Relaxed structures: P4/nmm PbBrF(001) on F-43m ScPdSb(100)

5 cells of PbBrF(001) on 4 of ScPdSb(100), with [2-10] along [01-1]; the film is strained by −4.1% and −4.1% in the plane and +7.0% along its normal. The learned potential PET-MAD placed the film on the substrate, for up to three pairs of terminations. DFT then relaxed up to 6 Å on each side of the interface, with the rest of the substrate held and the rest of the film rigid, and the same atoms of each slab alone.

The interface (30 Br, 30 F, 30 Pb, 28 Pd, 28 Sb and 28 Sc atoms), relaxed in r2SCAN+rVV10:
174
Lattice="0 8.949 0 -8.949 0 0 0 0 60.48" pbc="T T F"
Pd -2.234 4.467 7.446
Pd -6.708 8.941 7.446
Sb -2.237 2.095 8.56
Sb -6.71 2.369 8.556
Sb -6.711 6.57 8.56
Sb -2.235 6.844 8.556
Sc -4.403 0 8.716
Sc -0.071 0.001 8.714
Sc -8.877 4.475 8.716
Sc -4.545 4.475 8.714
Pd -8.948 2.236 10.243
Pd -4.475 2.236 10.244
Pd -4.473 6.71 10.243
Pd 0 6.711 10.244
Sc -6.711 2.242 11.78
Sc -2.236 2.235 11.779
Sb -4.474 4.473 11.81
Sb -0.002 4.473 11.811
Sc -6.711 6.709 11.779
Sc -2.237 6.716 11.78
Sb -8.948 8.948 11.81
Sb -4.476 8.948 11.811
Pd -6.712 0 13.366
Pd -2.237 0 13.366
Pd -6.712 4.475 13.366
Pd -2.237 4.475 13.366
Sc -4.475 0 14.948
Sc 0 0 14.948
Sb -6.712 2.237 14.948
Sb -2.237 2.237 14.948
Sc -4.475 4.475 14.948
Sc 0 4.475 14.948
Sb -6.712 6.712 14.948
Sb -2.237 6.712 14.948
Pd -4.475 2.237 16.53
Pd 0 2.237 16.53
Pd -4.475 6.712 16.53
Pd 0 6.712 16.53
Sb -4.475 0 18.112
Sb 0 0 18.112
Sc -6.712 2.237 18.112
Sc -2.237 2.237 18.112
Sb -4.475 4.475 18.112
Sb 0 4.475 18.112
Sc -6.712 6.712 18.112
Sc -2.237 6.712 18.112
Pd -6.712 0 19.694
Pd -2.237 0 19.694
Pd -6.712 4.475 19.694
Pd -2.237 4.475 19.694
Sc -4.475 0 21.276
Sc 0 0 21.276
Sb -6.712 2.237 21.276
Sb -2.237 2.237 21.276
Sc -4.475 4.475 21.276
Sc 0 4.475 21.276
Sb -6.712 6.712 21.276
Sb -2.237 6.712 21.276
Pd -4.475 2.237 22.858
Pd 0 2.237 22.858
Pd -4.475 6.712 22.858
Pd 0 6.712 22.858
Sb -4.469 0.001 24.411
Sc -2.221 2.228 24.438
Sc -6.716 2.251 24.431
Sb -4.465 4.467 24.443
Sb -0.003 4.472 24.445
Sc -6.713 6.708 24.433
Sc -2.239 6.683 24.449
Sb -0.007 8.945 24.415
Pd -6.712 0.006 25.95
Pd -2.228 4.427 26.033
Pd -6.713 4.486 25.991
Pd -2.24 8.934 25.986
Sc -8.947 8.82 27.53
Sc -4.49 8.948 27.501
Sb -6.648 2.245 27.588
Sc -4.476 4.379 27.586
Sc -8.939 4.576 27.646
Sb -6.814 6.735 27.596
Sb -2.166 6.682 27.622
Sb -2.308 2.178 27.66
Pd -4.481 6.65 28.914
Pd -0.016 2.099 29.011
Br -0.242 4.686 30.53
Br -7.562 0.695 30.943
Br -4.223 2.761 30.905
Br -2.254 8.082 31.089
Br -5.732 6.196 31.245
Pb -1.413 1.894 31.42
Pb -6.788 3.529 32.545
Pb -3.145 5.269 32.529
Pb -8.519 7.199 32.561
Pb -4.848 8.917 32.588
F -5.845 1.772 33.93
F -4.952 4.407 33.931
F -1.334 6.202 33.937
F -3.207 0.819 34.027
F -8.48 2.678 33.977
F -2.295 3.599 33.993
F -7.619 5.328 33.958
F -4.004 7.071 33.96
F -6.681 8.02 33.976
F -0.403 8.839 34.014
Pb -7.668 0.878 35.479
Pb -3.985 2.627 35.482
Pb -0.481 4.376 35.469
Pb -2.215 8.048 35.48
Pb -5.828 6.215 35.594
Br -1.35 1.742 36.827
Br -6.719 3.532 36.827
Br -3.14 5.322 36.827
Br -8.509 7.111 36.827
Br -4.929 8.901 36.827
Br -7.616 0.848 39.226
Br -4.036 2.638 39.226
Br -0.457 4.427 39.226
Br -5.826 6.217 39.226
Br -2.246 8.007 39.226
Pb -1.352 1.742 40.54
Pb -6.721 3.532 40.54
Pb -3.142 5.322 40.54
Pb -8.511 7.111 40.54
Pb -4.931 8.901 40.54
F -3.141 0.848 42.067
F -5.826 1.743 42.066
F -8.51 2.638 42.067
F -2.247 3.533 42.066
F -4.93 4.427 42.067
F -7.616 5.323 42.066
F -1.351 6.217 42.067
F -4.036 7.112 42.066
F -6.72 8.007 42.067
F -0.457 8.902 42.066
Pb -7.613 0.851 43.591
Pb -4.034 2.64 43.591
Pb -0.454 4.43 43.591
Pb -5.824 6.22 43.591
Pb -2.244 8.01 43.591
Br -1.35 1.742 44.908
Br -6.719 3.532 44.908
Br -3.14 5.322 44.908
Br -8.509 7.111 44.908
Br -4.929 8.901 44.908
Br -7.616 0.848 47.307
Br -4.036 2.638 47.307
Br -0.457 4.427 47.307
Br -5.826 6.217 47.307
Br -2.246 8.007 47.307
Pb -1.352 1.742 48.639
Pb -6.721 3.532 48.639
Pb -3.141 5.322 48.639
Pb -8.511 7.112 48.639
Pb -4.931 8.902 48.639
F -3.139 0.848 50.171
F -5.824 1.744 50.175
F -8.508 2.637 50.171
F -2.244 3.534 50.175
F -4.928 4.427 50.171
F -7.613 5.324 50.175
F -1.349 6.217 50.171
F -4.034 7.113 50.175
F -6.718 8.007 50.171
F -0.454 8.903 50.175
Pb -7.615 0.85 51.709
Pb -4.035 2.64 51.709
Pb -0.456 4.43 51.709
Pb -5.825 6.22 51.709
Pb -2.245 8.01 51.709
Br -1.345 1.742 53.107
Br -6.715 3.531 53.107
Br -3.135 5.321 53.107
Br -8.505 7.111 53.107
Br -4.925 8.901 53.107

The strained slab of P4/nmm PbBrF(001) alone (30 Br, 30 F and 30 Pb atoms), relaxed in r2SCAN+rVV10:
90
Lattice="0 8.949 0 -8.949 0 0 0 0 35.84" pbc="T T F"
Br -7.594 0.824 6.915
Br -4.014 2.613 6.913
Br -0.435 4.402 6.916
Br -5.803 6.193 6.916
Br -2.226 7.982 6.915
Pb -1.331 1.718 8.301
Pb -6.699 3.508 8.3
Pb -3.121 5.298 8.3
Pb -8.489 7.089 8.3
Pb -4.911 8.878 8.299
F -3.123 0.822 9.82
F -5.805 1.717 9.822
F -8.49 2.613 9.822
F -2.225 3.509 9.82
F -4.91 4.402 9.822
F -7.595 5.296 9.823
F -1.329 6.193 9.82
F -4.014 7.088 9.82
F -6.7 7.984 9.821
F -0.437 8.876 9.821
Pb -7.596 0.822 11.345
Pb -4.015 2.612 11.345
Pb -0.438 4.402 11.345
Pb -5.805 6.193 11.344
Pb -2.227 7.982 11.345
Br -1.333 1.717 12.683
Br -6.702 3.507 12.683
Br -3.122 5.297 12.683
Br -8.492 7.087 12.683
Br -4.912 8.877 12.683
Br -7.598 0.823 15.082
Br -4.019 2.613 15.082
Br -0.439 4.403 15.082
Br -5.809 6.192 15.082
Br -2.229 7.982 15.082
Pb -1.335 1.717 16.396
Pb -6.704 3.507 16.396
Pb -3.124 5.297 16.396
Pb -8.494 7.087 16.396
Pb -4.914 8.876 16.396
F -3.123 0.823 17.923
F -5.809 1.718 17.922
F -8.493 2.613 17.923
F -2.229 3.508 17.922
F -4.913 4.403 17.923
F -7.599 5.298 17.922
F -1.334 6.192 17.923
F -4.019 7.088 17.922
F -6.703 7.982 17.923
F -0.44 8.877 17.922
Pb -7.596 0.826 19.448
Pb -4.017 2.616 19.448
Pb -0.437 4.405 19.448
Pb -5.806 6.195 19.448
Pb -2.227 7.985 19.448
Br -1.333 1.717 20.764
Br -6.702 3.507 20.764
Br -3.122 5.297 20.764
Br -8.492 7.087 20.764
Br -4.912 8.877 20.764
Br -7.598 0.823 23.163
Br -4.019 2.613 23.163
Br -0.439 4.403 23.163
Br -5.809 6.192 23.163
Br -2.229 7.982 23.163
Pb -1.334 1.717 24.496
Pb -6.704 3.507 24.496
Pb -3.124 5.297 24.496
Pb -8.494 7.087 24.496
Pb -4.914 8.877 24.496
F -3.121 0.823 26.028
F -5.806 1.719 26.031
F -8.491 2.613 26.028
F -2.227 3.509 26.031
F -4.911 4.402 26.028
F -7.596 5.299 26.031
F -1.331 6.192 26.028
F -4.017 7.089 26.031
F -6.701 7.982 26.028
F -0.437 8.879 26.031
Pb -7.598 0.826 27.565
Pb -4.018 2.615 27.565
Pb -0.438 4.405 27.565
Pb -5.808 6.195 27.565
Pb -2.228 7.985 27.565
Br -1.328 1.717 28.964
Br -6.698 3.506 28.964
Br -3.118 5.296 28.964
Br -8.487 7.086 28.964
Br -4.908 8.876 28.964
